Relaxed structures from a DFT study of In on Al's site near the interface of amorphous Al2O3 on amorphous InGaZnO4

They can include metastable forms and reference structures, such as a clean host or a free molecule. Learned potentials proposed many of the starting structures, and made any amorphous part.

A periodic cell (Al51Ga20In21O158Zn20), relaxed in r2SCAN:
270
Lattice="11 0 0 0 11 0 0 0 25.6374" pbc="T T T"
O 7.581 9.482 0.223
O 0.286 9.915 0.238
Ga 8.304 3.752 0.319
In 2.574 3.946 0.5
Zn 6.949 0.254 0.677
Zn 3.562 0.536 0.686
O 5.718 7.19 0.679
Ga 5.696 5.299 1.085
O 8.972 5.325 1.108
In 3.582 7.51 1.083
O 1.393 7.716 1.136
In 9.418 9.085 1.055
O 5.849 3.222 1.181
In 10.951 6.14 1.177
O 3.841 5.384 1.318
O 3.085 2.198 1.645
O 9.084 2.657 1.614
Zn 10.988 2.885 1.645
O 3.351 9.805 1.595
O 0.41 0.963 1.746
Zn 1.472 9.639 1.842
O 0.931 4.463 2.185
O 5.828 0.277 2.347
O 9.646 7.538 2.539
O 8.804 10.588 2.473
Ga 5.805 2.107 2.578
O 6.392 5.542 2.876
Zn 8.448 5.805 2.968
Ga 10.377 0.292 3.098
O 4.296 7.688 3.095
Ga 2.844 2.011 3.439
Zn 8.856 2.863 3.516
O 0.409 9.717 3.501
In 4.28 9.867 3.49
O 1.054 6.705 3.709
O 7.164 2.072 3.831
O 4.597 2.666 3.894
Zn 4.986 4.678 3.982
Ga 1.335 4.861 3.977
Ga 10.738 7.971 3.976
In 7.388 10.907 4.138
O 2.907 0.344 4.156
O 9.351 4.537 4.268
Zn 2.874 7.106 4.279
In 6.031 7.307 4.299
O 1.632 2.992 4.364
O 10.105 1.45 4.5
O 6.036 9.373 4.457
O 3.202 5.173 4.569
O 7.928 6.878 5.004
Zn 1.605 10.174 5.043
O 2.962 8.821 5.136
Ga 5.71 2.4 5.51
O 6.165 4.209 5.539
O 8.77 10.052 5.495
Zn 0.113 2.931 5.653
O 10.651 8.103 5.777
O 6.582 0.87 5.948
O 0.84 4.889 5.902
In 8.27 4.972 5.972
O 5.052 6.804 6.128
In 2.781 4.022 6.379
In 9.769 0.526 6.52
O 4.131 2.306 6.587
In 8.666 8.222 6.596
Zn 0.28 6.515 6.747
O 0.826 10.725 6.736
In 3.868 8.27 6.945
O 9.706 2.618 7.025
Zn 2.736 0.897 7.102
O 1.486 2.496 7.167
O 4.144 10.368 7.332
Zn 5.631 5.364 7.372
O 9.393 6.283 7.398
O 1.732 7.665 7.614
In 6.344 10.794 7.674
O 7.413 4.415 7.801
O 7.021 8.78 7.783
Ga 0.796 9.273 7.906
O 3.976 4.487 8.035
O 8.417 0.394 8.168
In 8.065 2.536 8.511
O 6.049 1.856 8.641
Ga 4.381 2.687 8.554
O 10.092 9.032 8.617
In 0.228 3.036 8.773
Zn 8.522 5.496 9.034
O 3.315 1.134 9.11
O 4.184 8.29 9.051
O 5.902 6.073 9.272
Ga 3.865 10.18 9.251
O 1.935 9.74 9.36
O 10.927 1.089 9.487
O 9.432 3.799 9.632
Zn 2.229 7.59 9.586
In 6.298 8.104 9.634
O 5.701 10.339 9.835
O 1.646 3.908 9.995
In 9.335 10.945 10.046
Zn 1.628 0.519 10.084
Ga 9.939 7.891 10.122
O 8.278 7.038 10.24
Ga 4.646 5.256 10.322
O 0.445 6.92 10.349
O 4.499 3.389 10.381
Zn 6.088 1.275 10.536
O 8.037 1.53 10.582
O 3.17 6.395 10.763
Ga 2.831 3.029 11.18
O 9.638 9.328 11.309
In 1.163 5.352 11.59
O 2.15 1.413 11.665
In 9.194 2.878 11.689
O 3.475 9.337 11.758
O 5.379 5.866 12.015
Zn 7.434 6.244 11.958
Ga 4.23 7.455 11.989
O 5.981 8.373 12.015
O 5.224 1.102 12.203
O 10.904 3.763 12.283
O 8.007 4.477 12.336
Zn 5.164 10.214 12.281
O 2.775 4.25 12.527
O 10.118 1.083 12.668
Ga 0.925 1.304 13.014
Ga 9.854 8.918 13.102
O 0.648 8.355 13.259
Ga 2.378 9.224 13.265
O 8.388 7.63 13.365
Zn 4.32 4.811 13.45
O 3.241 7.406 13.512
O 0.55 5.707 13.639
Ga 5.91 1.856 13.681
O 7.779 2.139 13.795
Ga 6.755 8.407 13.846
O 5.747 3.638 13.905
O 1.587 10.819 13.885
Al 7.583 3.972 13.973
Al 0.041 4.079 14.079
O 6.341 10.18 14.069
O 0.941 2.556 14.308
Al 0.834 7.123 14.546
O 9.552 9.985 14.532
In 9.329 1.058 14.738
O 9.363 4.034 14.831
O 7.153 5.457 14.872
O 3.133 9.281 15.094
O 4.115 5.703 15.307
Al 3.684 7.551 15.327
O 5.728 7.637 15.257
O 5.329 1.381 15.409
In 8.817 6.382 15.556
O 10.467 7.518 15.557
Al 1.974 10.5 15.636
O 2.031 6.813 15.75
Al 6.246 10.891 15.695
O 3.068 3.418 15.815
Al 5.751 5.731 15.922
O 0.665 4.307 16.044
Al 1.387 2.555 16.057
Al 2.456 5.074 16.07
Al 9.848 9.114 16.078
O 7.888 0.285 16.237
O 2.259 1.052 16.308
O 8.204 8.386 16.264
O 10.488 1.923 16.37
Al 4.591 2.744 16.388
O 0.471 9.843 16.39
Al 9.752 3.566 16.676
O 5.708 4.103 16.794
O 5.566 9.742 16.82
Al 6.599 8.233 16.951
O 8.035 2.796 17.235
O 8.888 5.102 17.229
O 3.955 7.682 17.291
O 6.599 6.413 17.397
Al 7.253 4.323 17.635
O 2.756 10.202 17.702
Al 7.917 1.146 17.779
O 2.521 5.227 17.846
Al 4.207 9.323 17.846
O 4.297 1.952 17.93
Al 2.643 1.085 18.146
O 1.517 2.601 18.059
Al 1.001 9.631 18.079
Al 2.721 6.899 18.317
O 10.31 3.51 18.499
O 1.367 7.982 18.534
O 10.187 9.128 18.543
Al 1.151 4.33 18.628
O 6.498 0.545 18.65
Al 10.901 1.819 18.724
O 6.801 8.523 18.732
O 9.346 0.836 18.769
O 0.891 0.237 18.861
O 0.112 5.766 18.856
Al 7.21 6.792 19.148
Al 9.448 5.065 19.189
Al 10.69 7.459 19.248
O 7.447 4.75 19.346
O 8.945 6.846 19.35
Al 5.127 1.533 19.469
O 4.57 9.358 19.634
Al 9.488 10.315 19.666
Al 6.4 9.983 19.795
O 3.342 0.92 19.9
O 3.448 6.765 19.936
O 1.871 4.266 20.34
O 5.949 6.41 20.359
O 0.452 1.931 20.493
O 5.988 2.816 20.463
O 8.004 10.212 20.531
Al 0.995 0.207 20.741
Al 4.847 7.783 20.74
Al 6.156 4.642 20.789
O 5.573 0.368 20.881
O 9.78 4.717 20.927
O 2.092 9.77 20.86
Al 3.777 10.502 20.945
Al 2.951 5.497 21.05
O 0.126 7.49 20.978
O 10.462 10.375 21.092
Al 1.313 3.031 21.491
O 6.206 8.798 21.469
O 4.375 4.592 21.637
Al 6.6 1.673 21.824
Al 0.056 5.802 21.797
Al 1.676 8.179 21.769
O 3.623 8.23 22.019
Al 7.596 9.631 22.147
O 1.825 6.288 22.158
O 8.272 2.35 22.253
O 7.195 4.865 22.305
Al 8.883 4.207 22.38
O 2.699 2.472 22.512
O 1.015 0.465 22.555
O 0.435 3.993 22.646
O 3.879 10.943 22.766
Al 4.15 3.391 22.923
Al 10.617 10.244 22.881
O 6.988 0.114 23.02
O 9.065 9.087 23
O 5.618 2.421 23.134
O 9.786 5.955 23.076
Al 2.484 0.866 23.32
O 0.769 8.852 23.277
O 5.033 6.43 23.639
Al 4.153 7.9 23.644
Al 6.591 5.758 23.72
Al 9.283 7.47 23.766
Al 5.355 10.825 23.752
Al 8.71 1.732 23.874
O 10.004 0.539 24.194
O 9.317 3.553 24.211
O 7.588 7.166 24.205
Al 0.102 3.944 24.339
O 5.364 9.12 24.262
O 4.063 3.484 24.693
O 2.834 8.046 24.773
O 2.159 0.543 24.98
Al 5.718 2.652 25.026
Al 1.05 8.39 25.014
O 6.702 4.607 25.108
O 5.203 0.815 25.233
O 7.509 1.957 25.185
O 0.997 5.157 25.224
O 10.271 7.663 25.235
Al 6.564 8.22 25.213
O 0.589 2.583 25.351
Al 0.449 0.748 25.507

A periodic cell (Al51Ga20In21O158Zn20, charge -1, net moment 1 μB), relaxed in r2SCAN:
270
Lattice="11 0 0 0 11 0 0 0 25.6374" pbc="T T T"
O 7.595 9.491 0.225
O 0.291 9.921 0.238
Ga 8.293 3.748 0.332
In 2.571 3.947 0.516
Zn 6.938 0.255 0.681
Zn 3.573 0.533 0.695
O 5.716 7.187 0.657
Ga 5.699 5.3 1.095
O 8.978 5.323 1.09
In 3.585 7.517 1.09
O 1.397 7.718 1.124
In 9.426 9.091 1.085
O 5.866 3.22 1.183
In 10.96 6.139 1.175
O 3.844 5.391 1.311
O 3.094 2.196 1.641
O 9.069 2.651 1.622
O 3.36 9.792 1.582
Zn 10.973 2.88 1.664
O 0.404 0.96 1.758
Zn 1.483 9.638 1.846
O 0.942 4.454 2.17
O 5.797 0.281 2.308
O 9.672 7.52 2.536
O 8.826 10.568 2.528
Ga 5.816 2.097 2.582
O 6.41 5.539 2.871
Zn 8.463 5.79 2.965
Ga 10.403 0.285 3.144
O 4.336 7.692 3.094
Ga 2.867 2.004 3.441
Zn 8.868 2.827 3.543
O 0.433 9.7 3.503
In 4.322 9.872 3.475
O 1.1 6.694 3.681
O 7.167 2.04 3.843
O 4.614 2.664 3.899
Zn 5.016 4.681 4.002
Ga 1.349 4.848 3.97
Ga 10.773 7.942 3.974
O 2.932 0.332 4.144
O 9.365 4.523 4.246
In 7.463 10.91 4.234
O 1.635 2.977 4.342
Zn 2.916 7.099 4.287
In 6.077 7.321 4.314
O 6.083 9.391 4.445
O 10.1 1.435 4.54
O 3.219 5.161 4.567
O 7.972 6.881 5.018
Zn 1.637 10.15 5.038
O 3.011 8.815 5.141
Ga 5.733 2.388 5.521
O 6.19 4.197 5.546
Zn 0.12 2.885 5.644
O 8.819 10.074 5.62
O 10.708 8.079 5.768
O 0.845 4.866 5.882
O 6.64 0.894 6.017
In 8.305 4.963 5.969
O 5.076 6.781 6.121
In 2.791 4.026 6.379
O 4.136 2.305 6.578
In 9.827 0.498 6.716
In 8.734 8.212 6.651
Zn 0.318 6.49 6.752
O 0.905 10.707 6.751
In 3.917 8.259 6.954
Zn 2.752 0.869 7.078
O 9.714 2.617 7.061
O 1.503 2.498 7.164
Zn 5.655 5.342 7.362
O 9.434 6.241 7.394
O 4.201 10.353 7.359
O 1.794 7.614 7.613
In 6.397 10.797 7.742
O 7.428 4.412 7.807
O 7.021 8.769 7.78
Ga 0.838 9.218 7.88
O 3.985 4.48 8.066
O 8.432 0.389 8.357
In 8.055 2.542 8.531
Ga 4.357 2.667 8.543
O 10.126 8.908 8.505
O 6.027 1.859 8.653
In 0.236 3.063 8.752
Zn 8.535 5.511 9.021
O 3.305 1.124 9.091
O 4.204 8.264 9.076
O 5.917 6.051 9.273
Ga 3.868 10.156 9.26
O 10.916 1.075 9.383
O 1.944 9.714 9.362
O 9.459 3.838 9.649
Zn 2.231 7.565 9.594
In 6.32 8.088 9.618
O 5.67 10.345 9.931
Zn 1.614 0.53 10.005
O 1.627 3.927 10.025
Ga 9.942 7.916 10.082
O 8.282 7.04 10.245
Ga 4.626 5.235 10.269
In 9.353 0.156 10.374
O 4.477 3.362 10.408
O 0.442 6.934 10.387
Zn 6 1.387 10.562
O 7.935 1.709 10.649
O 3.155 6.351 10.774
Ga 2.801 3.04 11.202
O 9.63 9.316 11.306
O 2.136 1.401 11.625
In 1.142 5.36 11.619
In 9.189 3.018 11.665
O 3.483 9.289 11.745
Zn 7.401 6.28 11.945
O 5.364 5.822 11.999
Ga 4.233 7.418 11.985
O 5.992 8.326 12.065
Zn 5.204 10.189 12.144
O 5.21 1.078 12.25
O 10.97 3.675 12.338
O 10.088 1.001 12.396
O 8.062 4.569 12.432
O 2.72 4.206 12.613
Ga 0.864 1.262 12.911
Ga 9.851 8.908 13.097
Ga 2.38 9.196 13.241
O 0.642 8.342 13.279
Zn 4.345 4.757 13.42
O 8.394 7.639 13.423
O 3.236 7.383 13.506
O 0.406 5.71 13.636
Ga 5.963 1.801 13.703
O 7.837 2.127 13.82
O 1.574 10.807 13.825
O 5.779 3.594 13.903
Ga 6.747 8.422 13.87
Al 7.591 3.962 14.018
Al 0.018 4.045 14.127
O 6.386 10.197 14.093
O 0.615 2.321 14.377
O 9.585 10.031 14.514
Al 0.794 7.103 14.553
In 9.408 1.098 14.768
O 9.344 3.987 14.9
O 7.147 5.432 14.927
O 3.097 9.264 15.088
O 4.109 5.678 15.292
Al 3.66 7.534 15.312
O 5.716 7.624 15.275
O 5.377 1.375 15.444
In 8.808 6.402 15.545
O 10.459 7.538 15.597
Al 1.938 10.499 15.577
O 2.018 6.775 15.722
Al 6.29 10.882 15.722
O 3.061 3.364 15.762
O 0.718 4.276 15.926
Al 5.729 5.737 15.934
Al 2.47 5.038 16.035
Al 1.358 2.522 16.07
Al 9.828 9.145 16.074
O 7.934 0.292 16.266
O 2.236 1.026 16.299
O 8.185 8.409 16.259
Al 4.591 2.729 16.384
O 0.456 9.866 16.383
O 10.468 1.92 16.548
Al 9.669 3.55 16.736
O 5.672 4.111 16.816
O 5.565 9.735 16.825
Al 6.588 8.226 16.96
O 8.873 5.123 17.245
O 7.991 2.817 17.283
O 3.935 7.673 17.279
O 6.587 6.405 17.419
Al 7.218 4.368 17.652
O 2.756 10.202 17.725
Al 7.905 1.154 17.807
O 2.502 5.21 17.817
Al 4.198 9.314 17.842
O 4.28 1.945 17.927
O 1.525 2.615 18.042
Al 2.632 1.074 18.145
Al 1.002 9.641 18.067
Al 2.701 6.885 18.303
O 10.312 3.541 18.515
O 1.358 7.985 18.511
O 10.185 9.144 18.546
O 6.478 0.54 18.648
Al 10.88 1.819 18.661
Al 1.151 4.328 18.653
O 6.793 8.52 18.737
O 0.88 0.248 18.842
O 9.319 0.854 18.812
O 0.119 5.778 18.862
Al 9.448 5.085 19.2
Al 7.206 6.799 19.171
Al 10.691 7.474 19.246
O 7.442 4.771 19.365
O 8.945 6.862 19.356
Al 5.112 1.535 19.47
O 4.561 9.354 19.632
Al 9.48 10.323 19.676
Al 6.387 9.981 19.801
O 3.328 0.926 19.903
O 3.432 6.76 19.924
O 1.873 4.267 20.347
O 5.934 6.415 20.367
O 0.451 1.946 20.46
O 5.984 2.819 20.456
O 7.993 10.204 20.532
Al 0.986 0.226 20.727
Al 4.832 7.786 20.739
Al 6.147 4.645 20.801
O 2.078 9.778 20.849
O 5.561 0.37 20.877
O 9.777 4.732 20.933
Al 3.763 10.504 20.944
O 0.126 7.502 20.976
Al 2.946 5.502 21.056
O 10.458 10.388 21.094
Al 1.301 3.025 21.492
O 6.195 8.8 21.466
O 4.369 4.592 21.634
Al 6.595 1.676 21.825
Al 0.051 5.813 21.805
Al 1.667 8.193 21.773
O 3.612 8.238 22.014
O 8.268 2.353 22.249
O 1.819 6.295 22.159
Al 7.587 9.63 22.151
O 7.193 4.871 22.307
Al 8.881 4.215 22.388
O 1.013 0.489 22.541
O 2.695 2.481 22.512
O 0.427 3.993 22.645
O 3.869 10.944 22.761
Al 4.144 3.399 22.93
Al 10.615 10.261 22.884
O 6.975 0.116 23.008
O 9.061 9.094 22.996
O 5.615 2.432 23.126
O 9.781 5.97 23.076
Al 2.479 0.875 23.322
O 0.77 8.87 23.275
O 5.028 6.432 23.604
Al 4.152 7.904 23.642
Al 6.586 5.765 23.724
Al 5.347 10.828 23.747
Al 9.28 7.481 23.776
Al 8.717 1.746 23.875
O 10.005 0.545 24.187
O 9.315 3.559 24.204
O 7.582 7.176 24.2
Al 0.101 3.941 24.344
O 5.369 9.123 24.255
O 4.06 3.489 24.696
O 2.835 8.05 24.765
O 2.159 0.552 24.981
Al 5.718 2.658 25.027
Al 1.051 8.399 25.016
O 6.694 4.607 25.102
O 5.196 0.824 25.215
O 7.508 1.959 25.176
O 1.002 5.157 25.213
O 10.272 7.675 25.234
Al 6.571 8.233 25.219
O 0.575 2.58 25.357
Al 0.452 0.75 25.525

A periodic cell (Al51Ga20In21O158Zn20), relaxed in r2SCAN:
270
Lattice="11 0 0 0 11 0 0 0 25.6374" pbc="T T T"
O 7.584 9.481 0.208
O 0.282 9.906 0.22
Ga 8.305 3.75 0.316
In 2.572 3.941 0.502
Zn 6.958 0.252 0.684
Zn 3.558 0.536 0.68
O 5.713 7.185 0.666
In 9.418 9.082 1.045
Ga 5.693 5.295 1.08
O 8.972 5.324 1.102
In 3.578 7.509 1.078
O 1.39 7.715 1.127
O 5.842 3.216 1.174
In 10.953 6.134 1.176
O 3.838 5.383 1.308
O 3.076 2.191 1.644
O 9.085 2.654 1.606
Zn 10.99 2.873 1.64
O 3.346 9.805 1.588
O 0.401 0.949 1.732
Zn 1.466 9.643 1.831
O 0.933 4.452 2.175
O 5.824 0.276 2.343
O 9.644 7.537 2.522
O 8.793 10.59 2.456
Ga 5.802 2.106 2.575
O 6.387 5.538 2.865
Zn 8.443 5.809 2.962
Ga 10.366 0.288 3.092
O 4.292 7.686 3.086
Ga 2.84 2.009 3.442
Zn 8.859 2.862 3.511
O 0.402 9.716 3.488
In 4.265 9.866 3.489
O 1.046 6.694 3.686
O 7.166 2.075 3.82
O 4.593 2.664 3.89
Zn 4.982 4.678 3.977
Ga 1.325 4.853 3.974
Ga 10.738 7.967 3.958
In 7.376 10.91 4.129
O 2.894 0.341 4.157
O 9.362 4.538 4.253
Zn 2.868 7.095 4.263
In 6.025 7.307 4.291
O 1.619 2.988 4.358
O 10.102 1.45 4.491
O 6.024 9.374 4.453
O 3.195 5.166 4.559
O 7.929 6.873 4.972
Zn 1.586 10.17 5.048
O 2.941 8.813 5.112
Ga 5.705 2.412 5.513
O 6.166 4.218 5.529
O 8.766 10.059 5.476
Zn 0.12 2.93 5.66
O 10.647 8.107 5.753
O 6.583 0.883 5.941
O 0.843 4.9 5.901
In 8.285 4.975 5.959
O 5.037 6.8 6.11
In 2.784 4.039 6.387
In 9.759 0.529 6.511
O 4.132 2.326 6.584
In 8.663 8.221 6.564
Zn 0.283 6.533 6.743
O 0.814 10.732 6.739
In 3.862 8.283 6.918
O 9.715 2.619 7.026
Zn 2.743 0.91 7.087
O 1.491 2.51 7.173
O 4.123 10.381 7.299
Zn 5.636 5.36 7.359
O 9.395 6.297 7.381
O 1.716 7.686 7.618
O 7.022 8.781 7.736
In 6.341 10.804 7.659
O 7.433 4.417 7.777
Ga 0.805 9.302 7.939
O 3.975 4.495 8.048
O 8.417 0.407 8.167
In 8.069 2.547 8.514
O 6.053 1.901 8.649
Ga 4.373 2.697 8.572
O 10.101 9.07 8.647
In 0.229 3.05 8.775
Zn 8.513 5.509 9.026
O 4.184 8.296 9.004
O 3.314 1.147 9.091
O 5.924 6.051 9.247
Ga 3.875 10.188 9.232
O 1.952 9.76 9.383
O 10.941 1.114 9.522
O 9.433 3.812 9.635
Zn 2.264 7.591 9.577
In 6.308 8.099 9.584
O 5.708 10.382 9.744
O 1.608 3.974 10.005
In 9.347 10.953 10.041
Zn 1.657 0.548 10.088
Ga 9.947 7.91 10.137
O 8.319 7.034 10.227
Ga 4.662 5.26 10.307
O 4.46 3.397 10.41
O 0.475 6.98 10.388
Zn 6.091 1.246 10.523
O 8.053 1.541 10.593
O 3.199 6.407 10.759
Ga 2.779 3.107 11.197
O 9.675 9.352 11.337
In 1.126 5.412 11.62
O 2.154 1.467 11.665
In 9.19 2.922 11.686
O 6.064 8.285 11.725
O 3.571 9.353 11.767
Ga 4.314 7.465 11.95
O 5.376 5.819 12.021
Zn 7.381 6.358 11.975
O 5.327 0.963 12.223
O 10.914 3.775 12.305
O 8.015 4.545 12.343
Zn 5.384 10.059 12.305
O 2.701 4.301 12.58
O 10.118 1.087 12.702
Ga 0.933 1.308 13.005
Ga 9.933 8.953 13.117
O 0.702 8.377 13.335
Ga 2.468 9.217 13.254
Zn 4.304 4.843 13.434
O 8.494 7.606 13.409
O 3.341 7.419 13.5
Ga 5.91 1.835 13.667
O 0.413 5.768 13.693
O 7.778 2.159 13.816
O 1.631 10.819 13.842
O 5.711 3.617 13.875
Al 7.522 3.979 13.932
Al 0.073 4.076 14.095
O 6.414 10.1 14.136
O 0.948 2.542 14.318
Ga 7.175 8.465 14.382
Al 0.812 7.155 14.624
O 9.522 9.943 14.591
In 9.327 1.042 14.739
O 9.382 4.04 14.852
O 7.167 5.447 14.886
O 3.167 9.287 15.105
O 4.132 5.691 15.314
Al 3.729 7.552 15.311
O 5.739 7.602 15.349
O 5.332 1.364 15.402
In 8.985 6.189 15.42
Al 1.988 10.51 15.581
O 2.069 6.815 15.742
O 10.465 7.508 15.702
Al 6.24 10.89 15.735
O 3.086 3.406 15.82
Al 5.768 5.726 15.934
O 0.705 4.312 16.03
Al 1.406 2.554 16.056
Al 2.491 5.07 16.069
O 8.089 8.39 16.142
Al 9.841 9.105 16.201
O 7.89 0.285 16.258
O 2.27 1.042 16.3
O 0.506 9.842 16.348
O 10.487 1.914 16.375
Al 4.608 2.736 16.38
Al 9.723 3.525 16.707
O 5.722 4.088 16.785
O 5.576 9.733 16.861
Al 6.538 8.168 17.02
O 8.901 5.094 17.235
O 8.027 2.802 17.262
O 3.97 7.682 17.317
O 6.6 6.359 17.455
Al 7.251 4.351 17.645
O 2.771 10.213 17.725
Al 7.913 1.151 17.796
O 2.537 5.225 17.846
O 4.313 1.943 17.924
Al 4.205 9.324 17.864
Al 1.035 9.64 18.029
Al 2.664 1.083 18.135
O 1.528 2.586 18.054
Al 2.72 6.898 18.32
O 10.12 9.12 18.386
O 10.323 3.495 18.501
O 1.354 7.992 18.511
Al 1.166 4.319 18.617
O 6.5 0.536 18.657
Al 10.909 1.803 18.721
O 0.87 0.211 18.849
O 9.346 0.833 18.769
O 0.124 5.754 18.829
O 6.829 8.496 18.756
Al 9.463 5.053 19.182
Al 7.226 6.76 19.188
Al 10.696 7.443 19.208
O 8.964 6.84 19.348
O 7.465 4.745 19.367
Al 5.132 1.527 19.471
O 4.584 9.348 19.641
Al 9.49 10.292 19.623
Al 6.405 9.971 19.804
O 3.347 0.916 19.894
O 3.438 6.765 19.941
O 1.871 4.255 20.333
O 5.945 6.396 20.379
O 0.461 1.909 20.483
O 5.992 2.808 20.462
O 8.018 10.198 20.52
Al 1.001 0.182 20.723
Al 6.155 4.627 20.803
Al 4.849 7.774 20.751
O 2.11 9.758 20.845
O 5.577 0.361 20.881
O 9.792 4.71 20.917
O 0.142 7.485 20.937
Al 3.786 10.5 20.945
Al 2.95 5.486 21.049
O 10.48 10.316 21.044
Al 1.308 3.019 21.484
O 6.215 8.792 21.466
O 4.37 4.575 21.635
Al 6.604 1.667 21.826
Al 0.057 5.802 21.783
Al 1.684 8.17 21.756
O 3.626 8.221 22.021
Al 7.603 9.628 22.143
O 8.276 2.344 22.246
O 1.821 6.279 22.152
O 7.201 4.855 22.307
Al 8.893 4.203 22.376
O 1.009 0.439 22.534
O 2.691 2.456 22.505
O 0.43 3.981 22.639
O 3.88 10.936 22.761
Al 4.142 3.376 22.924
Al 10.617 10.223 22.856
O 6.989 0.108 23.013
O 9.071 9.079 22.987
O 5.617 2.413 23.13
O 9.784 5.957 23.055
Al 2.474 0.849 23.309
O 0.769 8.834 23.259
O 5.034 6.42 23.624
Al 4.154 7.89 23.646
Al 6.593 5.751 23.72
Al 9.283 7.463 23.761
Al 5.356 10.82 23.752
Al 8.715 1.73 23.87
O 10.005 0.53 24.172
O 9.318 3.552 24.204
O 7.588 7.163 24.198
Al 0.105 3.934 24.335
O 5.365 9.114 24.255
O 4.058 3.473 24.69
O 2.833 8.039 24.766
O 2.154 0.532 24.968
Al 5.717 2.644 25.024
Al 1.048 8.38 25.004
O 6.701 4.602 25.106
O 5.203 0.809 25.23
O 7.511 1.953 25.179
O 0.996 5.15 25.217
O 10.271 7.654 25.224
Al 6.565 8.217 25.208
O 0.586 2.57 25.341
Al 0.444 0.737 25.496
